Relaxed crystal structures

MoPO4·H2O (C2/c), relaxed in r2SCAN:
{"group": "C2/c", "cell": {"a": 6.669, "b": 8.045, "c": 7.529, "beta": 115.06}, "sites": [["Mo", "4b", 0, 0.5, 0], ["P", "4e", 0, 0.1666, 0.25], ["O", "8f", 0.1721, 0.0609, 0.4093], ["O", "8f", 0.1232, 0.2798, 0.1604], ["O", "4e", 0, 0.6435, 0.25], ["H", "8f", 0.1399, 0.716, 0.2925]]}

NaMo(PO4)F (C2/c), relaxed in r2SCAN:
{"group": "C2/c", "cell": {"a": 6.657, "b": 8.687, "c": 7.534, "beta": 115.19}, "sites": [["Mo", "4a", 0, 0, 0], ["Na", "4e", 0, 0.6551, 0.25], ["P", "4e", 0, 0.3131, 0.25], ["F", "4e", 0, 0.9068, 0.25], ["O", "8f", 0.6734, 0.0799, 0.9016], ["O", "8f", 0.8893, 0.2117, 0.3522]]}

Mo2(BO3)F3 (R32), relaxed in r2SCAN:
{"group": "R32", "cell": {"a": 4.84, "c": 14.969}, "sites": [["Mo", "6c", 0, 0, 0.2541], ["B", "3a", 0, 0, 0], ["O", "9d", 0.2849, 0, 0], ["F", "9e", 0.6649, 0, 0.5]]}

FeMoO4F (C2/c), relaxed in r2SCAN:
{"group": "C2/c", "cell": {"a": 7.111, "b": 8.806, "c": 7.463, "beta": 113.98}, "sites": [["Fe", "4b", 0, 0.5, 0], ["Mo", "4e", 0, 0.1719, 0.25], ["O", "8f", 0.2076, 0.0585, 0.4066], ["O", "8f", 0.081, 0.2918, 0.1064], ["F", "4e", 0, 0.563, 0.25]]}

MnMoO(PO4) (C2/c), relaxed in r2SCAN:
{"group": "C2/c", "cell": {"a": 7.852, "b": 7.872, "c": 7.473, "beta": 123.01}, "sites": [["Mo", "4b", 0, 0.5, 0], ["Mn", "4c", 0.25, 0.25, 0], ["P", "4e", 0, 0.1315, 0.25], ["O", "8f", 0.185, 0.0144, 0.3784], ["O", "8f", 0.0371, 0.2447, 0.1066], ["O", "4e", 0, 0.6202, 0.25]]}

NaMnMoO4F (C2/c), relaxed in r2SCAN:
{"group": "C2/c", "cell": {"a": 6.948, "b": 9.269, "c": 7.598, "beta": 114}, "sites": [["Na", "4e", 0, 0.8247, 0.25], ["Mn", "4b", 0, 0.5, 0], ["Mo", "4e", 0, 0.1866, 0.25], ["O", "8f", 0.186, 0.0726, 0.4235], ["O", "8f", 0.122, 0.2974, 0.1337], ["F", "4e", 0, 0.5849, 0.25]]}

KMnMoO4F (C2/c), relaxed in r2SCAN:
{"group": "C2/c", "cell": {"a": 7.304, "b": 9.638, "c": 7.738, "beta": 114.81}, "sites": [["K", "4e", 0, 0.8278, 0.25], ["Mn", "4b", 0, 0.5, 0], ["Mo", "4e", 0, 0.1908, 0.25], ["O", "8f", 0.1917, 0.0811, 0.4081], ["O", "8f", 0.096, 0.2963, 0.1181], ["F", "4e", 0, 0.565, 0.25]]}

KMnMoO4F (C2/c), relaxed in HSE06:
{"group": "C2/c", "cell": {"a": 7.388, "b": 9.707, "c": 7.841, "beta": 114.79}, "sites": [["K", "4e", 0, 0.8251, 0.25], ["Mn", "4b", 0, 0.5, 0], ["Mo", "4e", 0, 0.1886, 0.25], ["O", "8f", 0.1894, 0.0804, 0.4013], ["O", "8f", 0.0912, 0.2922, 0.1186], ["F", "4e", 0, 0.563, 0.25]]}

KNiMoO4F (C2/c), relaxed in r2SCAN:
{"group": "C2/c", "cell": {"a": 7.163, "b": 9.383, "c": 7.578, "beta": 115.25}, "sites": [["K", "4e", 0, 0.8265, 0.25], ["Ni", "4b", 0, 0.5, 0], ["Mo", "4e", 0, 0.1942, 0.25], ["O", "8f", 0.1995, 0.0811, 0.4074], ["O", "8f", 0.093, 0.3007, 0.1112], ["F", "4e", 0, 0.5585, 0.25]]}

RbNiMoO4F (C2/c), relaxed in r2SCAN:
{"group": "C2/c", "cell": {"a": 7.314, "b": 9.581, "c": 7.668, "beta": 115.5}, "sites": [["Rb", "4e", 0, 0.8296, 0.25], ["Ni", "4b", 0, 0.5, 0], ["Mo", "4e", 0, 0.1999, 0.25], ["O", "8f", 0.1998, 0.0895, 0.401], ["O", "8f", 0.0855, 0.305, 0.1092], ["F", "4e", 0, 0.5525, 0.25]]}

Ni2MoO5 (I41/amd), relaxed in r2SCAN+U:
{"group": "I4_1/amd", "origin": 2, "cell": {"a": 5.668, "c": 12.675}, "sites": [["Ni", "8c", 0, 0, 0], ["Mo", "4b", 0, 0.25, 0.375], ["O", "4a", 0, 0.75, 0.125], ["O", "16h", 0, 0.5098, 0.2987]]}

NaMnMoO4F (C2/c), relaxed in r2SCAN+U:
{"group": "C2/c", "cell": {"a": 8.361, "b": 8.43, "c": 7.951, "beta": 121.76}, "sites": [["Na", "4c", 0.25, 0.25, 0], ["Mn", "4b", 0, 0.5, 0], ["Mo", "4e", 0, 0.1298, 0.25], ["O", "8f", 0.2017, 0.007, 0.3705], ["O", "8f", 0.0169, 0.253, 0.0799], ["F", "4e", 0, 0.5946, 0.25]]}

LiMnMoO4F (C2/c), relaxed in r2SCAN:
{"group": "C2/c", "cell": {"a": 8.049, "b": 7.964, "c": 7.763, "beta": 119.21}, "sites": [["Li", "4c", 0.25, 0.25, 0], ["Mn", "4b", 0, 0.5, 0], ["Mo", "4e", 0, 0.1156, 0.25], ["O", "8f", 0.2032, -0.0112, 0.3872], ["O", "8f", 0.0397, 0.246, 0.0887], ["F", "4e", 0, 0.6044, 0.25]]}

LiMnMoO4F (Cc), relaxed in r2SCAN:
{"group": "Cc", "cell": {"a": 8.026, "b": 7.932, "c": 7.801, "beta": 118.44}, "sites": [["Li", "4a", 0.008, 0.2367, 0.011], ["Mn", "4a", 0.2296, 0.0035, 0.4621], ["Mo", "4a", 0.2284, 0.3858, 0.7176], ["O", "4a", 0.0259, 0.4854, 0.0842], ["O", "4a", 0.193, 0.2537, 0.8804], ["O", "4a", 0.268, 0.2569, 0.5545], ["O", "4a", 0.4312, 0.4884, 0.3499], ["F", "4a", 0.2114, 0.0987, 0.2048]]}

LiMnMoO4F (Cc), relaxed in r2SCAN+U:
{"group": "Cc", "cell": {"a": 8.064, "b": 7.972, "c": 7.824, "beta": 118.37}, "sites": [["Li", "4a", 0.008, 0.2367, 0.011], ["Mn", "4a", 0.2298, 0.0034, 0.4615], ["Mo", "4a", 0.229, 0.3881, 0.7173], ["O", "4a", 0.0275, 0.4844, 0.0839], ["O", "4a", 0.1932, 0.2573, 0.8791], ["O", "4a", 0.27, 0.2598, 0.5563], ["O", "4a", 0.4298, 0.486, 0.349], ["F", "4a", 0.2102, 0.1016, 0.2036]]}

LiMnMoO4F (P-1), relaxed in r2SCAN:
{"group": "P-1", "cell": {"a": 5.469, "b": 5.853, "c": 7.713, "alpha": 106.82, "beta": 109.22, "gamma": 99.55}, "sites": [["Li", "2i", 0.2743, 0.6826, 0.7944], ["Mn", "1a", 0, 0, 0], ["Mn", "1b", 0, 0, 0.5], ["Mo", "2i", 0.3025, 0.6249, 0.2512], ["O", "2i", 0.6146, 0.8113, 0.4395], ["O", "2i", 0.0508, 0.6353, 0.3498], ["O", "2i", 0.3462, 0.3226, 0.1666], ["O", "2i", 0.2209, 0.7408, 0.0546], ["F", "2i", 0.1281, 0.9383, 0.7654]]}

LiMnMoO4F (C2/c), relaxed in r2SCAN:
{"group": "I2/a", "cell": {"a": 12.971, "b": 6.696, "c": 10.251, "beta": 108.53}, "sites": [["Mn", "8f", 0.1981, 1.0034, 0.2075], ["Li", "8f", 0.0915, 0.1332, 0.4737], ["Mo", "8f", 0.0708, 0.651, 0.379], ["O", "8f", 0.0527, 0.8444, 0.4817], ["O", "8f", 0.9463, 0.5905, 0.2472], ["O", "8f", 0.1782, 0.7087, 0.3101], ["O", "8f", 0.1147, 0.4478, 0.4938], ["F", "8f", 0.294, 0.1506, 0.3651]]}

LiMnMoO4F (Cc), relaxed in r2SCAN:
{"group": "Ia", "cell": {"a": 12.888, "b": 6.75, "c": 10.3, "beta": 108.76}, "sites": [["Mn", "4a", 0.195, 0.0059, 0.203], ["Mn", "4a", 0.9099, 0.8815, 0.5133], ["Li", "4a", 0.7965, 0.0065, 0.7646], ["Li", "4a", 0.13, 0.1381, 0.4842], ["Mo", "4a", 0.0732, 0.6523, 0.3608], ["Mo", "4a", 0.9182, 0.3861, 0.5839], ["O", "4a", 0.0558, 0.8506, 0.4662], ["O", "4a", 0.9422, 0.1748, 0.4976], ["O", "4a", 0.9495, 0.5987, 0.2227], ["O", "4a", 0.0383, 0.4582, 0.7158], ["O", "4a", 0.1808, 0.7009, 0.2948], ["O", "4a", 0.8139, 0.3398, 0.6576], ["O", "4a", 0.1101, 0.4466, 0.4713], ["O", "4a", 0.8767, 0.5837, 0.4629], ["F", "4a", 0.2476, 0.0748, 0.4133], ["F", "4a", 0.7164, 0.8036, 0.6677]]}

KMnMoO4F (Pna21), relaxed in r2SCAN:
{"group": "Pna2_1", "cell": {"a": 13.904, "b": 6.88, "c": 11.572}, "sites": [["K", "4a", 0.3299, 0.7933, 0.688], ["K", "4a", 0.0955, 0.6989, 0.8796], ["Mn", "4a", 0.3836, 0.5344, 0.9536], ["Mn", "4a", 0.2286, 0.2748, 0.7239], ["Mo", "4a", 0.483, 0.317, 0.7035], ["Mo", "4a", 0.1855, 0.5315, 0.4602], ["O", "4a", 0.4726, 0.5189, 0.7986], ["O", "4a", 0.495, 0.404, 0.5604], ["O", "4a", 0.3757, 0.1785, 0.7099], ["O", "4a", 0.5812, 0.1636, 0.7408], ["O", "4a", 0.1123, 0.3331, 0.417], ["O", "4a", 0.1128, 0.7395, 0.4771], ["O", "4a", 0.2769, 0.5598, 0.3541], ["O", "4a", 0.245, 0.481, 0.5926], ["F", "4a", 0.2378, 1.0092, 0.34], ["F", "4a", 0.2044, 0.0591, 0.5981]]}

KMnMoO4F (C2/c), relaxed in r2SCAN:
{"group": "C2/c", "cell": {"a": 8.64, "b": 8.853, "c": 8.004, "beta": 123.62}, "sites": [["K", "4c", 0.25, 0.25, 0], ["Mn", "4b", 0, 0.5, 0], ["Mo", "4e", 0, 0.1436, 0.25], ["O", "8f", 0.1977, 0.0256, 0.3434], ["O", "8f", -0.0145, 0.2626, 0.0634], ["F", "4e", 0, 0.5642, 0.25]]}
